Relaxed crystal structures

SrZn(CN2)2 (Cmcm), relaxed in r2SCAN:
{"group": "Cmcm", "cell": {"a": 3.6, "b": 19.969, "c": 6.366}, "sites": [["Sr", "4c", 0, 0.3783, 0.25], ["Zn", "4c", 0, 0.1199, 0.25], ["C", "4a", 0, 0, 0], ["C", "4c", 0, 0.729, 0.25], ["N", "8f", 0, 0.0613, -0.006], ["N", "4c", 0, 0.6659, 0.25], ["N", "4c", 0, 0.789, 0.25]]}

SrZn(CN2)2 (Cmc21), relaxed in r2SCAN:
{"group": "Cmc2_1", "cell": {"a": 3.593, "b": 19.964, "c": 6.375}, "sites": [["Sr", "4a", 0, 0.378, 0.238], ["Zn", "4a", 0, 0.1197, 0.2578], ["C", "4a", 0, 0.0046, 0], ["C", "4a", 0, 0.7286, 0.2779], ["N", "4a", 0, 0.0661, -0.0058], ["N", "4a", 0, 0.6656, 0.2898], ["N", "4a", 0, 0.7885, 0.2682], ["N", "4a", 0, 0.0566, 0.5057]]}

Sr2Zr(CN2)4 (Pmna), relaxed in r2SCAN:
{"group": "Pmna", "cell": {"a": 8.068, "b": 6.253, "c": 9.834}, "sites": [["Zr", "2a", 0, 0, 0], ["Sr", "4f", 0.2568, 0.5, 0], ["C", "4g", 0.25, 0.8657, 0.25], ["C", "4h", 0, 0.3505, 0.232], ["N", "8i", 0.1894, 0.8624, 0.1359], ["N", "4h", 0, 0.3, 0.1095], ["N", "4h", 0, 0.4062, 0.3489]]}

Sr2Hf(CN2)4 (Pmna), relaxed in r2SCAN:
{"group": "Pmna", "cell": {"a": 8.06, "b": 6.24, "c": 9.771}, "sites": [["Hf", "2a", 0, 0, 0], ["Sr", "4f", 0.2566, 0.5, 0], ["C", "4g", 0.25, 0.8688, 0.25], ["C", "4h", 0, 0.3494, 0.2312], ["N", "8i", 0.1881, 0.8651, 0.1356], ["N", "4h", 0, 0.2983, 0.1081], ["N", "4h", 0, 0.4066, 0.3485]]}

Sr(OCN)2 (Fdd2), relaxed in r2SCAN:
{"group": "Fdd2", "cell": {"a": 11.628, "b": 11.51, "c": 6.071}, "sites": [["Sr", "8a", 0, 0, 0], ["C", "16b", 0.3727, -0.0079, 0.0144], ["N", "16b", 0.3625, 0.0567, 0.1646], ["O", "16b", 0.386, -0.0741, -0.1392]]}

Sr3Hf2(CN2)7 (C2221), relaxed in r2SCAN:
{"group": "C222_1", "cell": {"a": 27.612, "b": 6.34, "c": 9.655}, "sites": [["Sr", "4a", 0.0007, 0, 0], ["Sr", "4a", 0.1494, 0, 0], ["Sr", "4a", 0.8563, 0, 0], ["Hf", "4a", 0.574, 0, 0], ["Hf", "4a", 0.2846, 0, 0], ["C", "4b", 0, 0.3703, 0.25], ["C", "8c", 0.0729, 0.848, 0.2326], ["C", "8c", 0.1463, 0.3566, 0.2494], ["C", "8c", 0.2185, 0.8323, 0.252], ["N", "8c", 0.0193, 0.3665, 0.1359], ["N", "8c", 0.0754, 0.7943, 0.1088], ["N", "8c", 0.0704, 0.9082, 0.3502], ["N", "8c", 0.129, 0.3592, 0.1331], ["N", "8c", 0.1637, 0.3452, 0.3657], ["N", "8c", 0.2264, 0.892, 0.1337], ["N", "8c", 0.2088, 0.7764, 0.3697]]}

Sr4Zr3(CN2)10 (P2221), relaxed in r2SCAN:
{"group": "P222_1", "cell": {"a": 19.582, "b": 6.396, "c": 9.684}, "sites": [["Sr", "2a", 0.0016, 0, 0], ["Sr", "2a", 0.2104, 0, 0], ["Sr", "2b", 0.5031, 0.5, 0], ["Sr", "2a", 0.7974, 0, 0], ["Zr", "2b", 0.1047, 0.5, 0], ["Zr", "2a", 0.4021, 0, 0], ["Zr", "2b", 0.6958, 0.5, 0], ["C", "2c", 0, 0.3667, 0.25], ["C", "4e", 0.1027, 0.8485, 0.2336], ["C", "4e", 0.2069, 0.3528, 0.249], ["C", "4e", 0.3075, 0.8336, 0.2518], ["C", "4e", 0.3988, 0.3327, 0.2484], ["C", "2d", 0.5, 0.8452, 0.25], ["N", "4e", 0.027, 0.3633, 0.1361], ["N", "4e", 0.1066, 0.7945, 0.1103], ["N", "4e", 0.0989, 0.9086, 0.3508], ["N", "4e", 0.1829, 0.3558, 0.1327], ["N", "4e", 0.231, 0.3416, 0.3654], ["N", "4e", 0.319, 0.8946, 0.1344], ["N", "4e", 0.2934, 0.7763, 0.3685], ["N", "4e", 0.4132, 0.2759, 0.1315], ["N", "4e", 0.387, 0.3934, 0.3655], ["N", "4e", 0.4753, 0.8405, 0.1342]]}

Sr2Hf(CN2)4 (Pmna), relaxed in PBEsol:
{"group": "Pmna", "cell": {"a": 8.02, "b": 6.192, "c": 9.771}, "sites": [["Hf", "2a", 0, 0, 0], ["Sr", "4f", 0.256, 0.5, 0], ["C", "4g", 0.25, 0.8667, 0.25], ["C", "4h", 0, 0.3536, 0.2317], ["N", "8i", 0.1876, 0.8637, 0.135], ["N", "4h", 0, 0.2992, 0.1085], ["N", "4h", 0, 0.4131, 0.3493]]}

Sr2Hf(CN2)4 (C2/m), relaxed in r2SCAN:
{"group": "C2/m", "cell": {"a": 10.296, "b": 8.086, "c": 6.186, "beta": 107.25}, "sites": [["Hf", "2a", 0, 0, 0], ["Sr", "4h", 0, 0.2563, 0.5], ["C", "4e", 0.25, 0.25, 0], ["C", "4i", 0.2315, 0, 0.4438], ["N", "8j", 0.1368, 0.1871, -0.065], ["N", "4i", 0.1059, 0, 0.3552], ["N", "4i", 0.3523, 0, 0.5316]]}

Sr4Zr3(CN2)10 (P21212), relaxed in r2SCAN:
{"group": "P2_12_12", "cell": {"a": 6.695, "b": 9.647, "c": 18.757}, "sites": [["Sr", "2a", 0, 0, 0.0483], ["Sr", "2a", 0, 0, 0.6443], ["Sr", "2b", 0, 0.5, 0.0667], ["Sr", "2b", 0, 0.5, 0.652], ["Zr", "2a", 0, 0, 0.2515], ["Zr", "2a", 0, 0, 0.8437], ["Zr", "2b", 0, 0.5, 0.4503], ["C", "4c", 0.3388, 0.2589, 0.052], ["C", "4c", 0.8253, 0.2477, 0.1596], ["C", "4c", 0.3178, 0.2516, 0.2513], ["C", "4c", 0.8401, 0.2511, 0.3504], ["C", "4c", 0.3238, 0.2482, 0.453], ["N", "4c", 0.323, 0.1428, 0.0293], ["N", "4c", 0.351, 0.3817, 0.0726], ["N", "4c", 0.8953, 0.1307, 0.1633], ["N", "4c", 0.7606, 0.365, 0.1533], ["N", "4c", 0.26, 0.1341, 0.2638], ["N", "4c", 0.3807, 0.3687, 0.2411], ["N", "4c", 0.8346, 0.1346, 0.3249], ["N", "4c", 0.8366, 0.3675, 0.3759], ["N", "4c", 0.3917, 0.1321, 0.4626], ["N", "4c", 0.2611, 0.3646, 0.4407]]}

Sr4Zr3(CN2)10 (Pc), relaxed in r2SCAN:
{"group": "Pc", "cell": {"a": 18.944, "b": 6.695, "c": 10.446, "beta": 69.52}, "sites": [["Sr", "2a", 0.0483, 0.751, 0], ["Sr", "2a", 0.3444, 0.2495, -0.0035], ["Sr", "2a", 0.6412, 0.7465, 0.0061], ["Sr", "2a", 0.9314, 0.2458, 0.0129], ["Zr", "2a", 0.2423, 0.7483, 0.0186], ["Zr", "2a", 0.5399, 0.2473, 0.0247], ["Zr", "2a", 0.836, 0.7475, 0.0241], ["C", "2a", 0.9701, 0.0851, 0.2773], ["C", "2a", 0.0913, 0.6158, 0.257], ["C", "2a", 0.2112, 0.0694, 0.2638], ["C", "2a", 0.2837, 0.5401, 0.2611], ["C", "2a", 0.387, 0.1303, 0.2648], ["C", "2a", 0.5095, 0.5704, 0.2695], ["C", "2a", 0.5804, 0.0411, 0.2694], ["C", "2a", 0.685, 0.6201, 0.2708], ["C", "2a", 0.7999, 0.0688, 0.2722], ["C", "2a", 0.8803, 0.5552, 0.2675], ["N", "2a", -0.0037, 0.0591, 0.1561], ["N", "2a", 0.9431, 0.1087, 0.4044], ["N", "2a", 0.1317, 0.6608, 0.1392], ["N", "2a", 0.0494, 0.5727, 0.3706], ["N", "2a", 0.2381, 0.0087, 0.1465], ["N", "2a", 0.1851, 0.1348, 0.3803], ["N", "2a", 0.289, 0.5687, 0.1427], ["N", "2a", 0.28, 0.5088, 0.3784], ["N", "2a", 0.4273, 0.1675, 0.147], ["N", "2a", 0.3456, 0.0926, 0.3806], ["N", "2a", 0.5354, 0.5057, 0.153], ["N", "2a", 0.4846, 0.6404, 0.3846], ["N", "2a", 0.5849, 0.0655, 0.151], ["N", "2a", 0.5774, 0.0133, 0.3868], ["N", "2a", 0.7271, 0.6442, 0.1524], ["N", "2a", 0.6425, 0.594, 0.3877], ["N", "2a", 0.8188, 0.0069, 0.1556], ["N", "2a", 0.7816, 0.1368, 0.3881], ["N", "2a", 0.8968, 0.5902, 0.1446], ["N", "2a", 0.8658, 0.5186, 0.388]]}
